Relaxed structures: TlInF3

Films of TlInF3 with (100) faces were cut to different thicknesses. Each has the bulk's composition, and bare surfaces. Indices refer to the conventional cell of the ordered crystal (I4/mmm). The in-plane lattice was held at the bulk's, and all atoms relaxed.

TlInF3 (I4/mmm), relaxed in HSE06:
{"group": "I4/mmm", "cell": {"a": 4.344, "c": 20.408}, "sites": [["F", "4e", 0, 0, 0.3301], ["F", "8g", 0, 0.5, 0.0892], ["In", "4e", 0, 0, 0.4329], ["Tl", "4e", 0, 0, 0.1791]]}

TlInF3 (I4/mmm), relaxed in r2SCAN+SOC:
{"group": "I4/mmm", "cell": {"a": 4.292, "c": 20.145}, "sites": [["F", "4e", 0, 0, 0.3271], ["F", "8g", 0, 0.5, 0.0916], ["In", "4e", 0, 0, 0.432], ["Tl", "4e", 0, 0, 0.1827]]}

The (100) surface of TlInF3 (I4/mmm), 4.3 Å film, relaxed in HSE06:
20
Lattice="20.4073 0 0 0 4.3439 0 0 0 15.1591" pbc="T T F"
F 7.56 0 5.273
F 12.847 0 5.273
Tl 6.087 2.172 5.928
Tl 14.32 2.172 5.928
F 8.508 2.172 6.8
F 11.9 2.172 6.8
In 8.829 0 6.91
In 11.578 0 6.91
F 3.076 2.172 7.151
F 17.331 2.172 7.151
F 7.128 0 8.008
F 13.28 0 8.008
In 1.375 2.172 8.249
In 19.033 2.172 8.249
F 1.696 0 8.359
F 18.711 0 8.359
Tl 4.116 0 9.231
Tl 16.291 0 9.231
F 2.643 2.172 9.886
F 17.764 2.172 9.886

The (100) surface of TlInF3 (I4/mmm), 4.3 Å film, relaxed in PBEsol:
20
Lattice="19.8605 0 0 0 4.3182 0 0 0 15.1591" pbc="T T F"
F 7.315 0 5.323
F 12.545 0 5.323
Tl 5.851 2.159 6.032
Tl 14.009 2.159 6.032
F 8.251 2.159 6.936
F 11.61 2.159 6.936
In 8.562 0 6.976
In 11.299 0 6.976
F 3.124 2.159 7.132
F 16.736 2.159 7.132
F 6.806 0 8.027
F 13.054 0 8.027
F 1.68 0 8.223
F 18.181 0 8.223
In 1.369 2.159 8.183
In 18.492 2.159 8.183
Tl 4.079 0 9.127
Tl 15.781 0 9.127
F 2.615 2.159 9.836
F 17.246 2.159 9.836

The (100) surface of TlInF3 (I4/mmm), 4.3 Å film, relaxed in r2SCAN:
20
Lattice="20.1529 0 0 0 4.2945 0 0 0 15.1591" pbc="T T F"
F 7.45 0 5.271
F 12.703 0 5.271
Tl 5.95 2.147 6.021
Tl 14.203 2.147 6.021
In 8.701 0 6.911
In 11.451 0 6.911
F 8.37 2.147 6.865
F 11.783 2.147 6.865
F 3.135 2.147 7.207
F 17.018 2.147 7.207
F 6.942 0 7.952
F 13.211 0 7.952
In 1.375 2.147 8.248
In 18.778 2.147 8.248
F 1.707 0 8.294
F 18.446 0 8.294
Tl 4.127 0 9.138
Tl 16.026 0 9.138
F 2.627 2.147 9.888
F 17.526 2.147 9.888

The (100) surface of TlInF3 (I4/mmm), 4.3 Å film, relaxed in r2SCAN+SOC:
20
Lattice="20.1456 0 0 0 4.292 0 0 0 15.1591" pbc="T T F"
F 7.431 0 5.264
F 12.715 0 5.264
Tl 5.947 2.146 6.027
Tl 14.198 2.146 6.027
F 8.367 2.146 6.838
F 11.779 2.146 6.838
In 8.7 0 6.892
In 11.446 0 6.892
F 3.118 2.146 7.208
F 17.027 2.146 7.208
F 6.955 0 7.951
F 13.191 0 7.951
F 1.706 0 8.321
F 18.44 0 8.321
In 1.373 2.146 8.267
In 18.773 2.146 8.267
Tl 4.125 0 9.132
Tl 16.02 0 9.132
F 2.642 2.146 9.895
F 17.504 2.146 9.895

The (100) surface of TlInF3 (I4/mmm), 6.5 Å film, relaxed in HSE06:
30
Lattice="20.4073 0 0 0 4.3439 0 0 0 17.3181" pbc="T T F"
F 3.363 2.172 6.368
Tl 6.817 2.172 6.432
Tl 13.59 2.172 6.432
F 17.045 2.172 6.368
F 8.254 0 6.579
F 12.153 0 6.579
In 1.372 2.172 6.556
In 19.035 2.172 6.556
F 1.641 0 6.664
F 18.766 0 6.664
Tl 3.815 0 8.659
F 6.595 0 8.659
In 8.808 0 8.659
In 11.6 0 8.659
F 13.812 0 8.659
Tl 16.593 0 8.659
F 1.704 2.172 8.659
F 8.287 2.172 8.659
F 12.12 2.172 8.659
F 18.703 2.172 8.659
F 1.641 0 10.654
F 8.254 0 10.739
F 12.153 0 10.739
F 18.766 0 10.654
In 1.372 2.172 10.762
In 19.035 2.172 10.762
Tl 6.817 2.172 10.887
Tl 13.59 2.172 10.887
F 3.363 2.172 10.95
F 17.045 2.172 10.95

The (100) surface of TlInF3 (I4/mmm), 6.5 Å film, relaxed in PBEsol:
30
Lattice="19.8605 0 0 0 4.3182 0 0 0 17.3181" pbc="T T F"
F 1.665 0 6.48
F 18.195 0 6.48
In 1.367 2.159 6.539
Tl 6.499 2.159 6.52
Tl 13.362 2.159 6.52
In 18.493 2.159 6.539
F 7.958 0 6.597
F 11.903 0 6.597
F 3.388 2.159 6.564
F 16.472 2.159 6.564
Tl 3.692 0 8.659
F 6.296 0 8.659
In 8.544 0 8.659
In 11.317 0 8.659
F 13.564 0 8.659
Tl 16.169 0 8.659
F 1.537 2.159 8.659
F 8.006 2.159 8.659
F 11.855 2.159 8.659
F 18.324 2.159 8.659
F 7.958 0 10.721
F 11.903 0 10.721
F 1.665 0 10.838
F 18.195 0 10.838
In 1.367 2.159 10.779
F 3.388 2.159 10.754
Tl 6.499 2.159 10.799
Tl 13.362 2.159 10.799
F 16.472 2.159 10.754
In 18.493 2.159 10.779

The (100) surface of TlInF3 (I4/mmm), 6.5 Å film, relaxed in r2SCAN:
30
Lattice="20.1529 0 0 0 4.2945 0 0 0 17.3181" pbc="T T F"
In 1.371 2.147 6.55
F 3.383 2.147 6.497
Tl 6.594 2.147 6.526
Tl 13.559 2.147 6.526
F 16.77 2.147 6.497
In 18.782 2.147 6.55
F 1.663 0 6.637
F 8.087 0 6.606
F 12.066 0 6.606
F 18.49 0 6.637
Tl 3.753 0 8.659
F 6.434 0 8.659
In 8.683 0 8.659
In 11.47 0 8.659
F 13.719 0 8.659
Tl 16.4 0 8.659
F 1.586 2.147 8.659
F 8.126 2.147 8.659
F 12.026 2.147 8.659
F 18.567 2.147 8.659
F 1.663 0 10.681
F 8.087 0 10.712
F 12.066 0 10.712
F 18.49 0 10.681
In 1.371 2.147 10.768
F 3.383 2.147 10.821
Tl 6.594 2.147 10.792
Tl 13.559 2.147 10.792
F 16.77 2.147 10.821
In 18.782 2.147 10.768

The (100) surface of TlInF3 (I4/mmm), 6.5 Å film, relaxed in r2SCAN+SOC:
30
Lattice="20.1456 0 0 0 4.292 0 0 0 17.3181" pbc="T T F"
F 3.382 2.146 6.494
Tl 6.591 2.146 6.53
Tl 13.554 2.146 6.53
F 16.764 2.146 6.494
F 1.664 0 6.645
F 8.082 0 6.607
F 12.063 0 6.607
F 18.482 0 6.645
In 1.37 2.146 6.551
In 18.775 2.146 6.551
Tl 3.753 0 8.659
F 6.434 0 8.659
In 8.68 0 8.659
In 11.465 0 8.659
F 13.712 0 8.659
Tl 16.393 0 8.659
F 1.59 2.146 8.659
F 8.123 2.146 8.659
F 12.023 2.146 8.659
F 18.556 2.146 8.659
F 1.664 0 10.673
F 8.082 0 10.712
F 12.063 0 10.712
F 18.482 0 10.673
In 1.37 2.146 10.767
F 3.382 2.146 10.824
Tl 6.591 2.146 10.789
Tl 13.554 2.146 10.789
F 16.764 2.146 10.824
In 18.775 2.146 10.767

The (100) surface of TlInF3 (I4/mmm), 8.6 Å film, relaxed in HSE06:
40
Lattice="20.4073 0 0 0 4.3439 0 0 0 19.4772" pbc="T T F"
F 8.05 0 6.231
F 12.358 0 6.231
Tl 6.538 2.172 6.266
Tl 13.87 2.172 6.266
F 3.335 2.172 6.591
F 17.072 2.172 6.591
In 1.358 2.172 6.912
In 19.049 2.172 6.912
F 1.646 0 7.05
F 18.762 0 7.05
In 8.813 0 8.213
In 11.594 0 8.213
F 8.339 2.172 8.256
F 12.068 2.172 8.256
F 6.703 0 8.55
F 13.704 0 8.55
Tl 3.635 0 8.936
Tl 16.773 0 8.936
F 1.692 2.172 8.993
F 18.715 2.172 8.993
F 8.511 0 10.484
F 11.896 0 10.484
Tl 6.569 2.172 10.541
Tl 13.838 2.172 10.541
F 3.5 2.172 10.927
F 16.907 2.172 10.927
F 1.865 0 11.221
F 18.543 0 11.221
In 1.39 2.172 11.264
In 19.017 2.172 11.264
F 8.558 2.172 12.427
F 11.849 2.172 12.427
In 8.846 0 12.566
In 11.562 0 12.566
F 6.868 0 12.886
F 13.539 0 12.886
Tl 3.666 0 13.212
Tl 16.741 0 13.212
F 2.154 2.172 13.246
F 18.253 2.172 13.246

The (100) surface of TlInF3 (I4/mmm), 8.6 Å film, relaxed in r2SCAN+SOC:
40
Lattice="20.1456 0 0 0 4.292 0 0 0 19.4772" pbc="T T F"
F 7.873 0 6.274
F 12.273 0 6.274
Tl 6.332 2.146 6.408
Tl 13.813 2.146 6.408
F 3.345 2.146 6.656
F 16.8 2.146 6.656
In 1.356 2.146 6.933
In 18.79 2.146 6.933
F 1.658 0 7.087
F 18.488 0 7.087
In 8.686 0 8.225
In 11.46 0 8.225
F 8.183 2.146 8.321
F 11.963 2.146 8.321
F 6.554 0 8.579
F 13.592 0 8.579
Tl 3.639 0 8.947
Tl 16.507 0 8.947
F 1.678 2.146 9.013
F 18.467 2.146 9.013
F 8.394 0 10.464
F 11.751 0 10.464
Tl 6.434 2.146 10.53
Tl 13.712 2.146 10.53
F 3.519 2.146 10.899
F 16.627 2.146 10.899
F 1.89 0 11.156
F 18.256 0 11.156
In 1.387 2.146 11.252
In 18.759 2.146 11.252
F 8.415 2.146 12.39
F 11.731 2.146 12.39
In 8.717 0 12.545
In 11.428 0 12.545
F 6.727 0 12.821
F 13.418 0 12.821
Tl 3.74 0 13.069
Tl 16.405 0 13.069
F 2.2 2.146 13.203
F 17.946 2.146 13.203
